Relaxed surfaces of YRh3P (I4mm)

Miller indices refer to the conventional cell with roughly a = 4.0 Å, c = 10.4 Å. A slab's termination, or an adsorbate's site, needn't be the most stable one. Unless it was free, the lattice is the bulk crystal's, which may come from another functional.

A (112) slab (3 P, 9 Rh and 3 Y atoms), relaxed in r2SCAN with the first 9 atoms held:
15
Lattice="5.6109 0 0 0 5.8996 0 0 0 21.2782" pbc="T T F"
Rh 0 3.823 6.416
Rh 1.414 1.561 6.878
Rh 4.196 1.561 6.878
Y 2.805 4.672 6.933
P 0 5.785 7.366
Rh 2.805 2.511 8.868
Rh 1.403 0.228 9.228
Rh 4.208 0.228 9.228
Y 0 3.235 9.259
P 2.805 4.444 9.891
Rh 0 1.124 11.422
Y 2.805 1.884 11.596
Rh 1.397 4.754 11.63
Rh 4.214 4.754 11.63
P 0 3.109 12.276

A (112) slab (3 P, 9 Rh and 3 Y atoms), relaxed in r2SCAN with the first 6 atoms held:
15
Lattice="5.6109 0 0 0 5.8996 0 0 0 21.2782" pbc="T T F"
P 0 3.109 6.499
Rh 1.394 4.759 7.14
Rh 4.217 4.759 7.14
Y 2.805 1.883 7.181
Rh 0 1.127 7.357
P 2.805 4.439 8.868
Rh 1.369 0.215 9.531
Rh 4.242 0.215 9.531
Y 0 3.206 9.563
Rh 2.805 2.5 9.892
P 0 5.771 11.423
Y 2.805 4.664 11.832
Rh 1.42 1.549 11.888
Rh 4.191 1.549 11.888
Rh 0 3.813 12.378

A (112) slab with H added as an adsorbate (1 H, 3 P, 9 Rh and 3 Y atoms), relaxed in r2SCAN with the first 6 atoms held:
16
Lattice="5.6109 0 0 0 5.8996 0 0 0 21.2782" pbc="T T F"
P 0 3.109 6.499
Rh 1.394 4.759 7.14
Rh 4.217 4.759 7.14
Y 2.805 1.883 7.181
Rh 0 1.127 7.357
P 2.805 4.439 8.868
Rh 1.378 0.222 9.526
Rh 4.232 0.222 9.526
Y 0 3.227 9.559
Rh 2.805 2.507 9.894
P 0 5.779 11.379
Rh 1.367 1.612 11.899
Rh 4.244 1.612 11.899
Y 2.805 4.616 11.856
Rh 0 3.898 12.438
H 2.805 2.05 12.827

A (112) slab with H added as an adsorbate (1 H, 3 P, 9 Rh and 3 Y atoms), relaxed in r2SCAN with the first 6 atoms held:
16
Lattice="5.6109 0 0 0 5.8996 0 0 0 21.2782" pbc="T T F"
P 0 3.109 6.499
Rh 1.394 4.759 7.14
Rh 4.217 4.759 7.14
Y 2.805 1.883 7.181
Rh 0 1.127 7.357
P 2.805 4.439 8.868
Rh 1.394 0.243 9.51
Rh 4.217 0.243 9.51
Y 0 3.204 9.571
Rh 2.805 2.52 9.923
P 0 5.836 11.342
Y 2.805 4.687 11.837
Rh 1.427 1.562 11.954
Rh 4.184 1.562 11.954
Rh 0 3.888 12.334
H 0 2.138 12.993

A (112) slab with H added as an adsorbate (1 H, 3 P, 9 Rh and 3 Y atoms), relaxed in r2SCAN with the first 6 atoms held:
16
Lattice="5.6109 0 0 0 5.8996 0 0 0 21.2782" pbc="T T F"
P 0 3.109 6.499
Rh 1.394 4.759 7.14
Rh 4.217 4.759 7.14
Y 2.805 1.883 7.181
Rh 0 1.127 7.357
P 2.805 4.439 8.868
Rh 1.357 0.204 9.526
Rh 4.218 0.236 9.519
Y 0.006 3.203 9.583
Rh 2.811 2.506 9.894
P 5.593 5.795 11.394
Rh 1.423 1.579 11.901
Rh 4.192 1.564 11.89
Y 2.791 4.661 11.858
Rh 0.052 3.866 12.404
H 1.466 2.849 13.109

A (112) slab with H added as an adsorbate (1 H, 3 P, 9 Rh and 3 Y atoms), relaxed in r2SCAN with the first 6 atoms held:
16
Lattice="5.6109 0 0 0 5.8996 0 0 0 21.2782" pbc="T T F"
P 0 3.109 6.499
Rh 1.394 4.759 7.14
Rh 4.217 4.759 7.14
Y 2.805 1.883 7.181
Rh 0 1.127 7.357
P 2.805 4.439 8.868
Y 0 3.197 9.466
Rh 1.369 0.209 9.559
Rh 4.242 0.209 9.559
Rh 2.805 2.506 9.9
P 0 5.768 11.433
Rh 1.401 1.583 11.893
Rh 4.21 1.583 11.893
Y 2.805 4.676 11.87
Rh 0 3.781 12.456
H 0 4.727 13.702

A (112) slab (3 P, 9 Rh and 3 Y atoms), relaxed in HSE06+D4 with the first 6 atoms held:
15
Lattice="5.6109 0 0 0 5.8996 0 0 0 21.2782" pbc="T T F"
P 0 3.109 6.499
Rh 1.394 4.759 7.14
Rh 4.217 4.759 7.14
Y 2.805 1.883 7.181
Rh 0 1.127 7.357
P 2.805 4.439 8.868
Rh 1.375 0.198 9.495
Rh 4.236 0.198 9.495
Y 0 3.186 9.523
Rh 2.805 2.504 9.839
P 0 5.795 11.345
Y 2.805 4.68 11.747
Rh 1.426 1.506 11.832
Rh 4.185 1.506 11.832
Rh 0 3.838 12.257

A (112) slab with H added as an adsorbate (1 H, 3 P, 9 Rh and 3 Y atoms), relaxed in HSE06+D4 with the first 6 atoms held:
16
Lattice="5.6109 0 0 0 5.8996 0 0 0 21.2782" pbc="T T F"
P 0 3.109 6.499
Rh 1.394 4.759 7.14
Rh 4.217 4.759 7.14
Y 2.805 1.883 7.181
Rh 0 1.127 7.357
P 2.805 4.439 8.868
Rh 1.396 0.21 9.485
Rh 4.215 0.21 9.485
Y 0 3.168 9.521
Rh 2.805 2.517 9.853
P 0 5.838 11.291
Y 2.805 4.67 11.759
Rh 1.441 1.517 11.888
Rh 4.17 1.517 11.888
Rh 0 3.872 12.203
H 0 2.106 12.832

A (112) slab with H added as an adsorbate (1 H, 3 P, 9 Rh and 3 Y atoms), relaxed in HSE06+D4 with the first 6 atoms held:
16
Lattice="5.6109 0 0 0 5.8996 0 0 0 21.2782" pbc="T T F"
P 0 3.109 6.499
Rh 1.394 4.759 7.14
Rh 4.217 4.759 7.14
Y 2.805 1.883 7.181
Rh 0 1.127 7.357
P 2.805 4.439 8.868
Rh 1.389 0.205 9.489
Rh 4.222 0.205 9.489
Y 0 3.206 9.523
Rh 2.805 2.513 9.839
P 0 5.779 11.286
Rh 1.337 1.592 11.833
Rh 4.274 1.592 11.833
Y 2.805 4.642 11.771
Rh 0 3.933 12.35
H 2.805 2.087 12.646
